Relaxed structures: Pm-3n Nb3Au(100) on Fd-3m LuIr2(100)

1 cell of Nb3Au(100) on 1 of LuIr2(100), with [010] along [011]; the film is strained by +1.0% and +1.0% in the plane and −0.4% along its normal. The learned potential PET-MAD placed the film on the substrate, for up to three pairs of terminations. DFT then relaxed up to 6 Å on each side of the interface, with the rest of the substrate held and the rest of the film rigid, and the same atoms of each slab alone.

The interface (5 Au, 14 Ir, 7 Lu and 15 Nb atoms), relaxed in r2SCAN+rVV10:
41
Lattice="5.2542 0 0 0 5.2542 0 0 0 38.4" pbc="T T F"
Lu 5.242 2.625 7.058
Ir 2.629 1.216 7.802
Ir 2.631 4.031 7.799
Lu 5.246 5.251 8.847
Ir 1.318 2.627 9.616
Ir 3.913 2.628 9.639
Lu 2.621 5.252 10.622
Ir 0.002 1.31 11.491
Ir 0.001 3.935 11.496
Lu 2.627 2.627 12.432
Ir 1.314 0 13.361
Ir 3.941 0 13.361
Lu 0.002 2.627 14.277
Ir 2.621 1.313 15.216
Ir 2.635 3.941 15.216
Lu 0.002 0 16.138
Ir 1.33 2.634 17.093
Ir 3.941 2.621 17.083
Lu 2.63 0.001 17.966
Ir 0.008 1.282 18.942
Ir 5.247 3.974 18.941
Nb 2.628 2.628 19.642
Nb 1.337 0 21.038
Nb 3.919 0.002 21.038
Au 0.001 2.629 21.289
Nb 2.628 2.627 22.376
Au 2.628 0.001 23.669
Nb 0.001 1.306 23.735
Nb 0.001 3.951 23.736
Nb 2.627 2.628 24.968
Nb 3.945 0.001 26.276
Au 0 2.628 26.279
Nb 1.311 5.252 26.276
Nb 2.627 2.636 27.617
Au 2.62 0.012 28.791
Nb 5.25 1.313 28.862
Nb 5.247 3.955 28.862
Nb 2.623 2.642 30.265
Nb 1.369 0.004 31.273
Nb 3.883 0.01 31.276
Au 5.244 2.637 31.384

The slab of Fd-3m LuIr2(100) alone (14 Ir and 7 Lu atoms), relaxed in r2SCAN+rVV10:
21
Lattice="5.2542 0 0 0 5.2542 0 0 0 25.6" pbc="T T F"
Lu 5.242 2.625 6.938
Ir 2.629 1.216 7.682
Ir 2.631 4.031 7.679
Lu 5.246 5.251 8.727
Ir 1.318 2.627 9.496
Ir 3.913 2.628 9.519
Lu 2.621 5.252 10.502
Ir 0.002 1.31 11.371
Ir 0.001 3.935 11.376
Lu 2.627 2.627 12.312
Ir 1.314 0 13.241
Ir 3.941 0 13.241
Lu 0.002 2.624 14.219
Ir 2.629 3.981 15.147
Ir 2.628 1.257 15.155
Lu 0.001 5.251 16.101
Ir 1.317 2.624 16.917
Ir 3.94 2.624 16.917
Lu 2.628 5.25 18.001
Ir 0.001 1.254 18.674
Ir 0.001 3.99 18.672

The strained slab of Pm-3n Nb3Au(100) alone (5 Au and 15 Nb atoms), relaxed in r2SCAN+rVV10:
20
Lattice="5.2542 0 0 0 5.2542 0 0 0 25.6" pbc="T T F"
Nb 2.618 2.613 7.096
Au 5.247 2.612 8.038
Nb 1.359 5.24 8.301
Nb 3.881 5.24 8.301
Nb 2.62 2.614 9.518
Nb 5.247 1.273 10.744
Nb 5.246 3.956 10.739
Au 2.619 5.241 10.863
Nb 2.615 2.614 12.144
Au 5.242 2.619 13.378
Nb 1.299 5.243 13.375
Nb 3.933 5.247 13.375
Nb 2.615 2.627 14.717
Au 2.608 0.003 15.89
Nb 5.238 1.304 15.961
Nb 5.236 3.946 15.961
Nb 2.611 2.633 17.364
Nb 3.871 0.001 18.375
Nb 1.357 5.249 18.372
Au 5.232 2.628 18.483

The interface (5 Au, 14 Ir, 7 Lu and 15 Nb atoms), relaxed in r2SCAN+rVV10:
41
Lattice="5.2542 0 0 0 5.2542 0 0 0 38.4" pbc="T T F"
Ir 2.632 0.836 6.855
Lu 0 5.191 7.45
Ir 1.376 2.581 8.328
Ir 3.887 2.583 8.329
Lu 2.629 5.152 9.294
Ir 0.004 3.95 10.111
Ir 0.004 1.331 10.161
Lu 2.629 2.589 11.091
Ir 1.314 0 12.014
Ir 3.941 0 12.014
Lu 0 2.627 12.943
Ir 2.622 1.31 13.874
Ir 2.62 3.92 13.865
Lu 0.029 5.244 14.792
Ir 1.324 2.617 15.749
Ir 3.971 2.619 15.718
Lu 2.711 5.242 16.555
Ir 5.241 1.288 17.598
Ir 5.235 3.94 17.61
Lu 2.684 2.615 18.477
Ir 1.703 5.244 19.16
Nb 4.24 5.239 19.805
Au 4.302 2.614 21.207
Nb 1.648 1.289 21.41
Nb 1.649 3.94 21.41
Nb 4.264 5.241 22.567
Nb 2.948 2.614 23.84
Nb 0.343 2.612 23.879
Au 1.634 5.24 23.955
Nb 4.261 5.24 25.185
Nb 1.63 1.304 26.473
Au 4.256 2.613 26.476
Nb 1.625 3.924 26.473
Nb 4.264 5.24 27.815
Au 1.64 5.233 28.988
Nb 0.329 2.606 29.059
Nb 2.941 2.609 29.059
Nb 4.27 5.236 30.462
Nb 1.638 1.242 31.474
Nb 1.632 3.982 31.471
Au 4.265 2.603 31.581

The slab of Fd-3m LuIr2(100) alone (14 Ir and 7 Lu atoms), relaxed in r2SCAN+rVV10:
21
Lattice="5.2542 0 0 0 5.2542 0 0 0 25.6" pbc="T T F"
Ir 2.632 0.836 6.717
Lu 0 5.191 7.312
Ir 1.376 2.581 8.189
Ir 3.887 2.583 8.19
Lu 2.629 5.152 9.155
Ir 0.004 1.331 10.022
Ir 0.004 3.95 9.973
Lu 2.629 2.589 10.953
Ir 1.314 0 11.875
Ir 3.941 0 11.875
Lu 0 2.627 12.804
Ir 2.628 1.309 13.723
Ir 2.629 3.925 13.718
Lu 0.053 5.247 14.67
Ir 1.324 2.618 15.62
Ir 3.915 2.615 15.636
Lu 2.745 5.242 16.481
Ir 0.039 1.259 17.402
Ir 0.042 3.971 17.406
Lu 2.715 2.614 18.309
Ir 1.737 5.244 18.888

The interface (5 Au, 14 Ir, 7 Lu and 15 Nb atoms), relaxed in r2SCAN+rVV10:
41
Lattice="5.2542 0 0 0 5.2542 0 0 0 38.4" pbc="T T F"
Lu 5.242 2.625 6.745
Ir 2.629 1.216 7.489
Ir 2.631 4.031 7.486
Lu 5.246 5.251 8.534
Ir 1.318 2.627 9.303
Ir 3.913 2.628 9.326
Lu 2.621 5.252 10.309
Ir 0.002 1.31 11.178
Ir 0.001 3.935 11.183
Lu 2.627 2.627 12.119
Ir 1.314 0 13.048
Ir 3.941 0 13.048
Lu 0.009 2.626 13.998
Ir 2.618 1.321 14.903
Ir 2.619 3.934 14.904
Lu 0.008 0 15.771
Ir 4.048 2.627 16.723
Ir 1.492 2.627 16.902
Lu 2.61 0 17.669
Ir 0.021 1.233 18.569
Ir 0.022 4.021 18.57
Nb 1.746 2.626 20.139
Au 3.227 0 20.346
Nb 4.354 2.627 20.518
Nb 0.574 0 21.323
Au 0.525 2.628 22.836
Nb 3.079 1.329 22.853
Nb 3.078 3.925 22.854
Nb 0.495 0.001 24.053
Nb 1.836 2.624 25.396
Nb 4.455 2.626 25.398
Au 3.143 5.252 25.395
Nb 0.514 0 26.692
Nb 3.144 1.319 28.019
Au 0.518 2.624 27.959
Nb 3.143 3.936 28.014
Nb 0.519 5.25 29.287
Nb 1.797 2.624 30.49
Nb 4.493 2.622 30.495
Au 3.144 5.249 30.671
Nb 0.511 5.245 31.704

The strained slab of Pm-3n Nb3Au(100) alone (5 Au and 15 Nb atoms), relaxed in r2SCAN+rVV10:
20
Lattice="5.2542 0 0 0 5.2542 0 0 0 25.6" pbc="T T F"
Au 3.108 5.239 7.085
Nb 1.802 2.614 7.208
Nb 4.415 2.613 7.208
Nb 0.482 5.25 8.269
Nb 3.109 1.339 9.614
Nb 3.107 3.902 9.617
Au 0.481 2.623 9.692
Nb 0.48 5.25 10.902
Nb 1.801 2.62 12.195
Nb 4.419 2.623 12.197
Au 3.107 5.249 12.193
Nb 0.479 5.25 13.491
Nb 3.108 1.315 14.818
Au 0.482 2.62 14.758
Nb 3.108 3.933 14.813
Nb 0.484 5.246 16.086
Nb 1.762 2.621 17.289
Nb 4.458 2.619 17.294
Au 3.109 5.245 17.469
Nb 0.476 5.242 18.503
